Relaxed surfaces of TmMnO3 (Pnma)

Miller indices refer to the conventional cell with roughly a = 5.8 Å, b = 7.3 Å, c = 5.2 Å. A slab's termination, or an adsorbate's site, needn't be the most stable one. Unless it was free, the lattice is the bulk crystal's, which may come from another functional.

A (100) slab with H added as an adsorbate (1 H, 8 Mn, 24 O and 8 Tm atoms, net moment 33 μB), relaxed in r2SCAN+U with the first 12 atoms held:
41
Lattice="5.2055 0 0 0 7.3198 0 0 0 25.9465" pbc="T T F"
O 0.855 3.851 6.552
O 0.856 7.129 6.554
Tm 0.09 1.83 7.099
O 3.188 5.491 7.062
Mn 2.522 3.737 7.41
Mn 2.522 7.244 7.41
O 2.107 1.831 7.618
Tm 0.021 5.489 7.762
O 4.136 0.417 8.385
O 4.136 3.244 8.384
O 1.615 4.08 9.305
O 1.616 6.906 9.308
Tm 2.76 1.827 9.792
O 4.564 5.489 9.961
Mn 0.023 3.679 10.263
Mn 0.024 7.3 10.266
O 0.666 1.833 10.489
Tm 2.532 5.486 10.79
O 3.664 0.423 11.291
O 3.666 3.223 11.286
O 1.071 6.901 12.147
O 1.052 4.092 12.167
Tm 5.121 1.839 12.647
O 3.295 5.469 12.936
Mn 2.624 0.021 13.179
Mn 2.62 3.643 13.188
O 1.929 1.852 13.497
Tm 0.177 5.508 13.657
O 4.205 0.458 14.154
O 4.197 3.183 14.197
O 1.566 6.879 14.954
O 1.511 4.066 15.06
Tm 2.695 1.851 15.644
O 4.682 5.472 15.817
Mn 5.108 0.107 16.045
Mn 5.101 3.656 16.058
Tm 2.659 5.539 16.324
O 0.711 1.945 16.742
O 3.306 0.219 16.94
O 3.445 3.478 16.936
H 0.674 1.926 17.703

A (100) slab with H added as an adsorbate (1 H, 8 Mn, 24 O and 8 Tm atoms, net moment 33 μB), relaxed in r2SCAN+U with the first 12 atoms held:
41
Lattice="5.2055 0 0 0 7.3198 0 0 0 25.9465" pbc="T T F"
O 0.855 3.851 6.552
O 0.856 7.129 6.554
Tm 0.09 1.83 7.099
O 3.188 5.491 7.062
Mn 2.522 3.737 7.41
Mn 2.522 7.244 7.41
O 2.107 1.831 7.618
Tm 0.021 5.489 7.762
O 4.136 0.417 8.385
O 4.136 3.244 8.384
O 1.615 4.08 9.305
O 1.616 6.906 9.308
Tm 2.759 1.831 9.792
O 4.565 5.489 9.958
Mn 0.024 3.682 10.272
Mn 0.027 7.303 10.267
O 0.666 1.838 10.5
Tm 2.532 5.48 10.782
O 3.667 0.426 11.281
O 3.663 3.231 11.289
O 1.069 6.894 12.145
O 1.049 4.104 12.187
Tm 5.117 1.842 12.663
O 3.306 5.479 12.924
Mn 2.641 0.014 13.142
Mn 2.627 3.655 13.188
O 1.948 1.843 13.446
Tm 0.169 5.537 13.684
O 4.21 0.42 14.142
O 4.188 3.203 14.21
O 1.591 6.913 14.969
O 1.592 4.105 15.06
Tm 2.594 1.769 15.597
O 4.695 5.464 15.879
Mn 5.191 3.595 16.031
Mn 5.113 0.145 16.12
Tm 2.657 5.634 16.319
O 0.675 1.917 16.509
O 3.285 0.244 16.985
O 3.415 3.422 17.091
H 3.531 2.914 17.901

A (100) slab with H added as an adsorbate (1 H, 8 Mn, 24 O and 8 Tm atoms, net moment 33 μB), relaxed in r2SCAN+U with the first 12 atoms held:
41
Lattice="5.2055 0 0 0 7.3198 0 0 0 25.9465" pbc="T T F"
O 0.855 3.851 6.552
O 0.856 7.129 6.554
Tm 0.09 1.83 7.099
O 3.188 5.491 7.062
Mn 2.522 3.737 7.41
Mn 2.522 7.244 7.41
O 2.107 1.831 7.618
Tm 0.021 5.489 7.762
O 4.136 0.417 8.385
O 4.136 3.244 8.384
O 1.615 4.08 9.305
O 1.616 6.906 9.308
Tm 2.757 1.837 9.791
O 4.568 5.491 9.964
Mn 0.024 3.683 10.273
Mn 0.024 7.304 10.266
O 0.664 1.835 10.499
Tm 2.533 5.487 10.781
O 3.662 0.438 11.273
O 3.661 3.24 11.291
O 1.064 4.089 12.178
O 1.049 6.886 12.168
Tm 5.118 1.831 12.66
O 3.304 5.516 12.916
Mn 2.633 0.018 13.146
Mn 2.629 3.66 13.192
O 1.944 1.817 13.464
Tm 0.163 5.495 13.688
O 4.194 0.437 14.162
O 4.215 3.233 14.168
O 1.656 4.158 15.002
O 1.517 6.954 15.073
Tm 2.549 1.755 15.626
O 4.667 5.517 15.877
Mn 5.142 3.516 16.031
Mn 5.098 0.075 16.088
Tm 2.639 5.576 16.33
O 0.632 1.74 16.543
O 3.409 0.246 16.946
O 3.189 3.459 17.157
H 3.338 3.019 17.999

A (100) slab (8 Mn, 24 O and 8 Tm atoms, net moment 32 μB), relaxed in r2SCAN+U with the first 12 atoms held:
40
Lattice="5.2055 0 0 0 7.3198 0 0 0 25.9465" pbc="T T F"
O 0.855 3.851 6.552
O 0.856 7.129 6.554
Tm 0.09 1.83 7.099
O 3.188 5.491 7.062
Mn 2.522 3.737 7.41
Mn 2.522 7.244 7.41
O 2.107 1.831 7.618
Tm 0.021 5.489 7.762
O 4.136 0.417 8.385
O 4.136 3.244 8.384
O 1.615 4.08 9.305
O 1.616 6.906 9.308
Tm 2.757 1.83 9.793
O 4.568 5.491 9.968
Mn 0.022 3.679 10.266
Mn 0.023 7.304 10.266
O 0.663 1.832 10.497
Tm 2.531 5.492 10.784
O 3.662 0.425 11.28
O 3.661 3.238 11.28
O 1.059 4.084 12.167
O 1.059 6.897 12.167
Tm 5.134 1.832 12.663
O 3.266 5.491 12.948
Mn 2.626 0.019 13.181
Mn 2.626 3.643 13.18
O 1.966 1.831 13.478
Tm 0.155 5.491 13.654
O 4.219 0.419 14.14
O 4.219 3.244 14.139
O 1.533 4.078 15.062
O 1.535 6.904 15.061
Tm 2.624 1.832 15.684
O 4.71 5.491 15.83
Mn 5.125 0.078 16.037
Mn 5.125 3.585 16.037
Tm 2.693 5.492 16.349
O 0.586 1.831 16.384
O 3.459 0.192 16.894
O 3.459 3.47 16.893
